Relaxed surfaces of MnGeSr8 (R3m)

Miller indices refer to the conventional cell with roughly a = 4.3 Å, c = 86.7 Å. A slab's termination, or an adsorbate's site, needn't be the most stable one. Unless it was free, the lattice is the bulk crystal's, which may come from another functional.

A (0001) slab (1 Ge, 1 Mn and 8 Sr atoms, net moment 3.6 μB), relaxed in r2SCAN with the first 5 atoms held:
10
Lattice="4.3851 0 0 -2.1925 3.7976 0 0 0 40.9668" pbc="T T F"
Sr 2.193 1.266 14.728
Sr 0 0 18.253
Sr 0 2.532 21.776
Sr 2.193 1.266 25.295
Sr 0 0 28.882
Sr 0 0 7.819
Sr 0 2.532 11.25
Mn 2.193 1.266 31.079
Ge 0 2.532 31.111
Sr 0 0 33.195

A (0001) slab (1 Ge, 1 Mn and 8 Sr atoms, net moment 3.3 μB), relaxed in r2SCAN with the first 5 atoms held:
10
Lattice="4.3851 0 0 -2.1925 3.7976 0 0 0 41.0503" pbc="T T F"
Sr 0 0 12.085
Sr 0 2.532 15.755
Sr 2.193 1.266 19.261
Sr 0 0 22.784
Sr 0 2.532 26.308
Sr 0 0 7.809
Mn 2.193 1.266 9.882
Ge 0 2.532 9.897
Sr 2.193 1.266 29.849
Sr 0 0 33.322

A (1 0 -1 10) slab (3 Ge, 3 Mn and 24 Sr atoms, net moment 13.7 μB), relaxed in r2SCAN with the first 10 atoms held:
30
Lattice="4.3851 0 0 0 31.8599 0 0 0 24.1127" pbc="T T F"
Sr 2.193 16.248 11.185
Sr 0 12.454 11.448
Ge 0 18.803 11.458
Sr 2.193 8.721 11.685
Sr 0 4.986 11.923
Sr 2.193 1.248 12.162
Sr 0 29.372 12.4
Sr 2.193 25.652 12.631
Mn 2.193 19.219 12.657
Sr 0 21.781 12.928
Sr 0 14.926 7.515
Sr 2.193 11.064 8.081
Ge 2.193 17.149 8.098
Sr 0 7.306 8.385
Sr 2.193 3.578 8.607
Sr 0 31.694 8.852
Mn 0 17.695 9.109
Sr 2.193 27.95 9.097
Sr 0 24.183 9.318
Sr 2.193 20.194 9.403
Sr 0 17.783 14.662
Sr 2.193 13.909 14.816
Sr 0 10.17 14.991
Ge 2.193 20.235 14.995
Sr 2.193 6.402 15.235
Sr 0 2.666 15.469
Sr 2.193 30.787 15.712
Sr 0 27.073 15.946
Mn 0 20.822 16.159
Sr 2.193 23.305 16.216

A (10-17) slab (3 Ge, 3 Mn and 24 Sr atoms, net moment 13.5 μB), relaxed in r2SCAN with the first 12 atoms held:
30
Lattice="4.3851 0 0 -2.1925 30.5505 0 0 0 25.7423" pbc="T T F"
Mn 0 0.665 10.774
Sr 2.193 3.179 11.334
Sr 0 7.059 11.481
Sr 2.193 10.781 11.676
Sr 0 14.519 11.866
Sr 2.193 18.26 12.055
Sr 0 21.998 12.244
Sr 2.193 25.733 12.435
Sr 0 29.533 12.606
Ge 0 1.489 13.169
Mn 2.193 1.766 14.408
Sr 0 4.281 14.969
Sr 0 2.071 7.861
Sr 2.193 5.949 7.974
Sr 0 9.736 8.163
Sr 2.193 13.507 8.398
Sr 0 17.199 8.573
Sr 2.193 20.964 8.742
Sr 0 24.692 8.933
Sr 2.193 28.534 9.003
Ge 2.193 0.355 9.469
Sr 2.193 8.111 14.92
Sr 0 11.77 15.179
Sr 2.193 15.484 15.352
Sr 0 19.255 15.457
Sr 2.193 23.033 15.693
Sr 0 26.783 15.914
Sr 0 0.055 16.198
Ge 2.193 2.559 16.891
Mn 0 2.904 18.047

A (10-14) slab (3 Ge, 3 Mn and 24 Sr atoms, net moment 14.7 μB), relaxed in r2SCAN with the first 14 atoms held:
30
Lattice="4.3851 0 0 0 29.6724 0 0 0 27.374" pbc="T T F"
Sr 2.193 2.787 11.442
Sr 0 24.389 11.555
Sr 0 6.62 12.063
Sr 2.193 28.139 12.19
Sr 2.193 10.29 12.712
Ge 0 0.885 13.056
Sr 0 13.977 13.358
Sr 2.193 17.666 14.004
Mn 2.193 1.009 14.319
Sr 0 21.353 14.65
Sr 0 3.435 15.184
Sr 2.193 25.037 15.297
Sr 2.193 7.268 15.805
Sr 0 28.787 15.932
Sr 0 1.872 7.658
Sr 2.193 5.815 8.405
Sr 0 9.554 9.099
Ge 2.193 0.426 9.328
Sr 2.193 13.31 9.762
Sr 0 17.015 10.422
Mn 0 0.307 10.517
Sr 2.193 20.682 11.054
Sr 0 10.882 16.311
Ge 2.193 1.593 16.834
Sr 2.193 14.543 16.951
Sr 0 18.189 17.589
Mn 0 1.706 18.134
Sr 2.193 21.909 18.158
Sr 0 25.62 18.89
Sr 2.193 29.341 19.504
